Relaxed structures: CoAl2S4

In CoAl2S4, one S atom in 16 was replaced by P or As. All runs used one cell of 28 atoms, in which the atoms and the lattice relaxed.

CoAl2S4 (I41/amd), spin-polarized, not the ground state, relaxed in CAM-B3LYP:
{"group": "I4_1/amd", "origin": 2, "cell": {"a": 7.096, "c": 10.033}, "sites": [["Al", "8d", 0, 0, 0.5], ["Co", "4a", 0, 0.25, 0.875], ["S", "16h", 0, 0.0194, 0.2595]]}

CoAl2S4 (I41/amd), spin-polarized, not the ground state, relaxed in HSE06:
{"group": "I4_1/amd", "origin": 2, "cell": {"a": 7.075, "c": 9.995}, "sites": [["Al", "8d", 0, 0, 0.5], ["Co", "4a", 0, 0.25, 0.875], ["S", "16h", 0, 0.0188, 0.2592]]}

P substituting for S in CoAl2S4 (I41/amd), 1 in 16, spin-polarized, not the ground state, relaxed in r2SCAN:
28
Lattice="0 4.9761 -4.9761 -0.017 4.9708 4.9709 10.0103 -0.0168 -0.0168" pbc="T T T"
S 1.163 3.804 -3.806
Al 8.747 3.72 -3.73
S 6.33 3.643 -3.647
Co 2.504 2.489 -2.488
Al 8.747 1.246 -1.256
S 6.33 1.329 -1.333
S 8.664 3.643 -1.333
Al 3.751 6.212 -1.252
S 1.349 6.271 -1.337
S 1.163 1.171 -1.172
Al 6.243 3.729 -1.247
S 3.841 3.807 -1.169
S 6.164 6.139 -1.179
Co 5.012 -0.007 -0.007
Co 0.005 4.976 0
Al 1.258 1.232 1.232
S 8.833 1.167 1.167
Al 3.751 3.724 1.235
S 6.164 3.798 1.163
S 3.828 6.135 1.159
Al 6.238 6.209 1.233
S 3.668 1.313 1.313
S 1.349 3.639 1.295
S 8.66 6.27 1.294
Co 7.503 2.474 2.474
S 3.652 3.645 3.645
Al 1.234 3.71 3.71
P 8.818 3.755 3.755

P substituting for S in CoAl2S4 (I41/amd), 1 in 16, spin-polarized, not the ground state, relaxed in PBEsol (doubtful: it relaxed to a cell whose proportions differ from the given one's by over 8%):
28
Lattice="0 4.9151 -4.9152 -0.0275 4.9096 4.9097 9.8826 -0.0274 -0.0274" pbc="T T T"
Al 8.636 3.667 -3.691
S 6.234 3.615 -3.628
Co 2.468 2.45 -2.465
S 6.233 1.287 -1.301
S 8.576 3.611 -1.305
S 1.303 6.177 -1.304
Al 8.636 1.224 -1.248
S 3.772 3.734 -1.181
Al 6.172 3.677 -1.238
Al 3.698 6.132 -1.239
S 6.109 6.082 -1.187
Co 4.947 -0.006 -0.006
Co -0.003 4.924 0.009
Al 1.235 1.214 1.214
S 8.698 1.163 1.163
Al 3.698 3.676 1.217
S 6.109 3.728 1.167
S 3.755 6.074 1.159
Al 6.154 6.132 1.217
S 1.136 8.641 1.16
S 3.634 1.277 1.277
S 1.303 3.611 1.261
S 8.559 6.171 1.255
Co 7.391 2.422 2.422
S 3.622 3.616 3.616
Al 1.223 3.663 3.663
P 8.651 3.659 3.659
S 1.136 6.075 3.726

P substituting for S in CoAl2S4 (I41/amd), 1 in 16, spin-polarized, not the ground state, relaxed in r2SCAN+rVV10:
28
Lattice="0 4.9595 -4.9595 -0.0112 4.9573 4.9573 9.9858 -0.011 -0.011" pbc="T T T"
S 1.163 3.792 -3.787
Al 8.729 3.713 -3.71
S 6.315 3.636 -3.635
Co 2.501 2.482 -2.478
S 6.315 1.325 -1.323
S 8.644 3.64 -1.32
S 1.347 6.253 -1.327
S 1.163 1.173 -1.168
Al 8.729 1.249 -1.247
Al 6.228 3.719 -1.24
S 3.832 3.795 -1.165
S 6.151 6.124 -1.173
Al 3.743 6.194 -1.244
Co 0.007 4.96 0
Al 1.257 1.231 1.231
S 8.813 1.17 1.17
Al 3.743 3.715 1.234
S 6.151 3.786 1.165
S 3.823 6.12 1.161
Al 6.228 6.193 1.234
S 3.663 1.31 1.31
S 1.347 3.633 1.293
S 8.644 6.254 1.294
Co 7.485 2.472 2.472
S 3.647 3.639 3.639
Al 1.233 3.705 3.705
P 8.799 3.745 3.745
Co 4.988 4.951 4.951

As substituting for S in CoAl2S4 (I41/amd), 1 in 16, spin-polarized, not the ground state, relaxed in r2SCAN:
28
Lattice="0.0003 4.9848 -4.985 -0.0126 4.9843 4.9844 10.0473 -0.0121 -0.0126" pbc="T T T"
S 1.17 3.815 -3.809
Al 8.785 3.736 -3.686
S 6.357 3.652 -3.642
Co 2.513 2.492 -2.492
S 6.357 1.344 -1.333
Al 8.785 1.299 -1.25
S 8.693 3.677 -1.308
S 1.369 6.29 -1.336
S 1.17 1.176 -1.17
Al 6.243 3.738 -1.247
S 3.845 3.813 -1.172
S 6.17 6.141 -1.173
Al 3.767 6.218 -1.25
Co 5.041 0 -0.001
Co 0.021 5.004 0.019
Al 1.274 1.238 1.238
S 8.872 1.16 1.159
Al 3.766 3.736 1.233
S 6.17 3.813 1.156
S 3.846 6.15 1.165
Al 6.261 6.229 1.243
S 3.685 1.32 1.32
S 1.368 3.649 1.305
S 8.693 6.299 1.313
Co 7.47 2.419 2.419
Al 1.298 3.729 3.729
S 3.689 3.655 3.655
As 8.835 3.738 3.738

As substituting for S in CoAl2S4 (I41/amd), 1 in 16, spin-polarized, not the ground state, relaxed in PBEsol (doubtful: it relaxed to a cell whose proportions differ from the given one's by over 8%):
28
Lattice="0.0002 4.9212 -4.9211 -0.0319 4.9205 4.9204 9.8939 -0.0317 -0.032" pbc="T T T"
S 6.247 3.615 -3.629
Al 8.65 3.669 -3.637
S 6.247 1.293 -1.307
Al 8.65 1.284 -1.252
S 8.589 3.647 -1.275
S 1.304 6.199 -1.304
S 3.757 3.731 -1.19
Al 6.161 3.679 -1.243
Al 3.699 6.134 -1.239
S 6.105 6.077 -1.185
Co 4.97 0.01 0.009
Co 0.015 4.961 0.04
S 8.709 1.14 1.14
Al 1.244 1.217 1.217
Al 3.699 3.683 1.213
S 6.105 3.737 1.156
S 3.752 6.082 1.161
Al 6.15 6.144 1.223
S 1.129 8.653 1.158
S 3.636 1.283 1.283
S 1.304 3.617 1.278
S 8.559 6.188 1.266
Co 7.324 2.338 2.338
Co 2.433 7.366 2.445
S 3.67 3.624 3.624
As 8.606 3.62 3.619
Al 1.314 3.68 3.68
S 1.129 6.079 3.732

As substituting for S in CoAl2S4 (I41/amd), 1 in 16, spin-polarized, not the ground state, relaxed in r2SCAN+rVV10:
28
Lattice="0.0003 4.9563 -4.9558 -0.0106 4.9744 4.9739 10.0316 -0.0101 -0.0106" pbc="T T T"
S 1.165 3.793 -3.781
Al 8.774 3.727 -3.655
S 6.352 3.637 -3.624
Co 2.508 2.479 -2.477
Co 7.456 7.368 -2.544
S 6.353 1.333 -1.32
S 8.677 3.67 -1.287
S 1.372 6.257 -1.315
S 1.165 1.175 -1.164
Al 8.774 1.303 -1.229
Al 6.228 3.723 -1.234
S 3.84 3.791 -1.165
S 6.158 6.119 -1.157
Al 3.762 6.191 -1.231
Co 5.03 -0.003 -0.004
Co 0.025 4.984 0.028
Al 1.28 1.236 1.236
S 8.862 1.164 1.163
Al 3.762 3.725 1.234
S 6.158 3.799 1.163
S 3.842 6.134 1.177
S 3.684 1.314 1.314
S 1.372 3.641 1.3
Al 6.25 6.208 1.251
S 8.683 6.272 1.315
Al 1.284 3.72 3.72
S 3.679 3.652 3.651
As 8.828 3.716 3.715
